Relaxed structures: R-3m Sr2NBr(10-14) on P63/m Si3N4(10-10)

2 cells of Sr2NBr(10-14) on 3 of Si3N4(10-10), with [1-210] along [1-210]; the film is strained by +1.5% and −3.2% in the plane and +0.6% along its normal. The learned potential PET-MAD placed the film on the substrate, for up to three pairs of terminations. DFT then relaxed up to 6 Å on each side of the interface, with the rest of the substrate held and the rest of the film rigid, and the same atoms of each slab alone.

The interface (14 Br, 86 N, 54 Si and 28 Sr atoms), relaxed in r2SCAN+rVV10:
182
Lattice="0 7.5971 0 -8.7082 0 0 0 0 51.2" pbc="T T F"
N -6.529 3.792 6.593
N -3.626 3.792 6.593
N -0.723 3.792 6.593
N -6.533 6.566 6.711
N -3.63 6.566 6.711
N -0.727 6.566 6.711
Si -7.984 7.366 6.773
Si -5.082 7.366 6.773
Si -2.179 7.366 6.773
N -7.983 1.39 6.895
N -5.08 1.39 6.895
N -2.178 1.39 6.895
Si -6.531 2.332 7.299
Si -3.629 2.332 7.299
Si -0.726 2.332 7.299
Si -6.53 5.009 7.667
Si -3.628 5.009 7.667
Si -0.725 5.009 7.667
N -7.982 5.274 8.622
N -5.079 5.274 8.622
N -2.177 5.274 8.622
N -6.531 2.349 9.056
N -3.628 2.349 9.056
N -0.725 2.349 9.056
Si -7.982 2.409 9.998
Si -5.079 2.409 9.998
Si -2.177 2.409 9.998
Si -7.984 5.399 10.359
Si -5.081 5.399 10.359
Si -2.179 5.399 10.359
N -6.533 6.233 10.801
N -3.63 6.233 10.801
N -0.728 6.233 10.801
N -7.983 1.015 11.017
N -5.08 1.015 11.017
N -2.177 1.015 11.017
N -7.983 3.803 11.023
N -5.08 3.803 11.023
N -2.177 3.803 11.023
Si -6.531 0.215 11.51
Si -3.628 0.215 11.51
Si -0.726 0.215 11.51
Si -7.982 3.583 12.745
Si -5.08 3.583 12.745
Si -2.177 3.583 12.745
N -6.531 0 13.224
N -3.628 0 13.224
N -0.726 0 13.224
N -6.531 2.776 13.245
N -3.628 2.776 13.245
N -0.726 2.776 13.245
N -7.982 5.169 13.446
N -5.08 5.169 13.446
N -2.177 5.169 13.446
Si -6.531 6.005 13.895
Si -3.628 6.005 13.895
Si -0.726 6.005 13.895
Si -6.531 1.377 14.268
Si -3.628 1.377 14.268
Si -0.726 1.377 14.268
N -7.982 1.406 15.216
N -5.08 1.406 15.216
N -2.177 1.406 15.216
N -6.531 6.191 15.618
N -3.628 6.191 15.618
N -0.726 6.191 15.618
Si -7.982 6.22 16.567
Si -5.08 6.22 16.567
Si -2.177 6.22 16.567
Si -7.982 1.592 16.939
Si -5.08 1.592 16.939
Si -2.177 1.592 16.939
N -6.531 2.428 17.389
N -3.628 2.428 17.389
N -0.726 2.428 17.389
N -7.982 0 17.61
N -5.08 0 17.61
N -2.177 0 17.61
N -7.982 4.821 17.59
N -5.08 4.821 17.59
N -2.177 4.821 17.59
Si -6.531 4.014 18.089
Si -3.628 4.014 18.089
Si -0.726 4.014 18.089
Si -7.982 7.382 19.325
Si -5.08 7.382 19.325
Si -2.177 7.382 19.325
N -6.533 3.749 19.832
N -3.631 3.767 19.802
N -0.728 3.767 19.797
N -6.53 6.57 19.776
N -3.63 6.565 19.769
N -0.726 6.565 19.764
N -7.992 1.338 20.116
N -5.073 1.337 20.118
N -2.179 1.343 20.108
Si -6.533 2.161 20.542
Si -3.618 2.205 20.567
Si -0.74 2.206 20.564
Si -6.534 5.183 20.788
Si -3.621 5.178 20.788
Si -0.74 5.177 20.782
N -5.078 5.239 21.699
N -7.993 5.252 21.689
N -2.178 5.259 21.71
N -3.605 2.457 22.298
N -0.756 2.471 22.283
N -6.532 2.168 22.379
Si -2.167 2.619 23.334
Si -8.086 2.708 23.313
Si -5.001 2.737 23.308
Si -8.024 5.541 23.385
Si -5.088 5.521 23.402
Si -2.175 5.476 23.425
Si -6.543 0.632 23.605
N -6.543 6.524 23.672
N -3.63 6.431 23.764
N -0.75 6.422 23.825
N -2.199 4.013 24.233
N -7.959 4.094 24.193
N -5.195 4.089 24.215
N -7.993 1.228 24.267
N -5.07 1.233 24.27
Si -3.63 0.342 24.493
N -2.145 1.175 24.486
Si -0.612 0.212 24.878
Sr -6.764 4.875 26.297
Sr -1.464 4.995 26.498
N -0.315 7.411 26.49
Sr -7.022 1.535 26.771
Br -4.148 7.161 26.808
Br -4.287 3.341 27.188
N -8.486 3.353 27.313
Sr -1.78 1.717 27.357
Sr -0.198 7.12 29.565
Sr -0.035 3.468 29.741
Br -6.169 5.37 29.719
Br -6.21 1.439 29.853
N -1.821 1.458 29.889
N -1.817 5.325 30.04
Sr -3.571 7.184 30.141
Sr -3.548 3.438 30.161
Sr -1.92 1.507 32.543
Sr -1.92 5.305 32.543
Br -8.016 3.398 32.79
N -3.656 3.396 32.794
Br -8.016 7.196 32.79
N -3.656 7.195 32.794
Sr -5.396 1.484 33.032
Sr -5.396 5.283 33.032
Sr -3.742 3.406 35.444
Sr -3.742 7.205 35.444
N -5.478 1.497 35.695
Br -1.129 1.498 35.692
N -5.478 5.296 35.695
Br -1.129 5.297 35.692
Sr -7.218 3.384 35.934
Sr -7.218 7.182 35.934
Sr -5.564 1.507 38.346
Sr -5.564 5.305 38.346
N -7.3 3.396 38.597
Br -2.951 3.398 38.594
N -7.3 7.195 38.597
Br -2.951 7.196 38.594
Sr -0.332 1.484 38.836
Sr -0.332 5.283 38.836
Sr -7.418 3.391 41.288
Sr -7.418 7.19 41.288
Br -4.837 1.494 41.487
N -0.432 1.493 41.485
Br -4.837 5.292 41.487
N -0.432 5.292 41.485
Sr -2.2 3.391 41.656
Sr -2.2 7.189 41.656
Sr -0.632 1.494 44.133
N -2.415 3.391 44.142
Sr -0.632 5.292 44.133
N -2.415 7.19 44.142
Sr -3.984 1.495 44.543
Sr -3.984 5.293 44.543
Br -6.718 3.394 44.574
Br -6.718 7.193 44.574

The strained slab of R-3m Sr2NBr(10-14) alone (14 Br, 14 N and 28 Sr atoms), relaxed in r2SCAN+rVV10:
56
Lattice="0 7.5971 0 -8.7082 0 0 0 0 32" pbc="T T F"
Br -4.46 3.342 7.094
Br -4.46 7.141 7.094
Sr -7.183 1.442 7.176
Sr -7.183 5.241 7.177
Sr -1.831 1.443 7.577
N -0.055 3.342 7.575
Sr -1.831 5.242 7.576
N -0.055 7.14 7.575
Sr -0.264 3.342 10.052
Sr -0.264 7.141 10.052
Br -6.34 1.443 10.192
N -2.039 1.444 10.201
Br -6.34 5.242 10.193
N -2.039 5.242 10.201
Sr -3.758 3.342 10.405
Sr -3.759 7.141 10.405
Sr -2.129 1.449 12.854
Sr -2.129 5.247 12.854
Br -8.225 3.34 13.102
N -3.865 3.338 13.105
Br -8.225 7.138 13.102
N -3.865 7.137 13.105
Sr -5.605 1.427 13.344
Sr -5.605 5.225 13.344
Sr -3.951 3.348 15.756
Sr -3.951 7.147 15.756
N -5.687 1.439 16.007
Br -1.339 1.44 16.003
N -5.687 5.238 16.007
Br -1.339 5.239 16.003
Sr -7.427 3.326 16.245
Sr -7.427 7.124 16.245
Sr -5.773 1.449 18.658
Sr -5.773 5.247 18.658
N -7.509 3.338 18.908
Br -3.161 3.34 18.905
N -7.509 7.137 18.908
Br -3.161 7.138 18.905
Sr -0.541 1.427 19.147
Sr -0.541 5.225 19.147
Sr -7.627 3.333 21.599
Sr -7.627 7.132 21.599
Br -5.047 1.436 21.799
N -0.641 1.435 21.796
Br -5.047 5.234 21.799
N -0.641 5.234 21.796
Sr -2.409 3.333 21.967
Sr -2.409 7.131 21.967
Sr -0.842 1.436 24.444
Sr -0.842 5.234 24.444
N -2.624 3.333 24.454
N -2.624 7.132 24.454
Sr -4.193 1.437 24.855
Br -6.928 3.336 24.886
Sr -4.193 5.235 24.855
Br -6.928 7.135 24.886
